Relaxed crystal structures

Cr8AlGe2C4 (P-6m2), relaxed in r2SCAN:
{"group": "P-6m2", "cell": {"a": 2.948, "c": 23.252}, "sites": [["Al", "1e", "2/3", "1/3", 0], ["Cr", "2h", "1/3", "2/3", 0.0913], ["C", "2g", 0, 0, 0.1361], ["Cr", "2i", "2/3", "1/3", 0.1819], ["Cr", "2h", "1/3", "2/3", 0.2776], ["C", "2g", 0, 0, 0.3239], ["Cr", "2i", "2/3", "1/3", 0.3694], ["Ge", "2h", "1/3", "2/3", 0.4479]]}
